Relaxed structures: MgCu2Se2

In MgCu2Se2, every Se atom was replaced by S or Te. Each began in the structure of MgCu2Se2, and the atoms and the lattice relaxed within its symmetry.

MgCu2S2 (P-4m2), relaxed in PBE (GPAW):
{"group": "P-4m2", "cell": {"a": 4.136, "c": 5.175}, "sites": [["Cu", "1a", 0, 0, 0], ["Cu", "1d", 0, 0, 0.5], ["Mg", "1c", 0.5, 0.5, 0.5], ["S", "2g", 0, 0.5, 0.2413]]}

MgCu2S2 (P-4m2), held on the lattice of MgCu2Se2, relaxed in PBE (GPAW):
{"group": "P-4m2", "cell": {"a": 4.348, "c": 5.357}, "sites": [["Cu", "1a", 0, 0, 0], ["Cu", "1d", 0, 0, 0.5], ["Mg", "1c", 0.5, 0.5, 0.5], ["S", "2g", 0, 0.5, 0.2566]]}
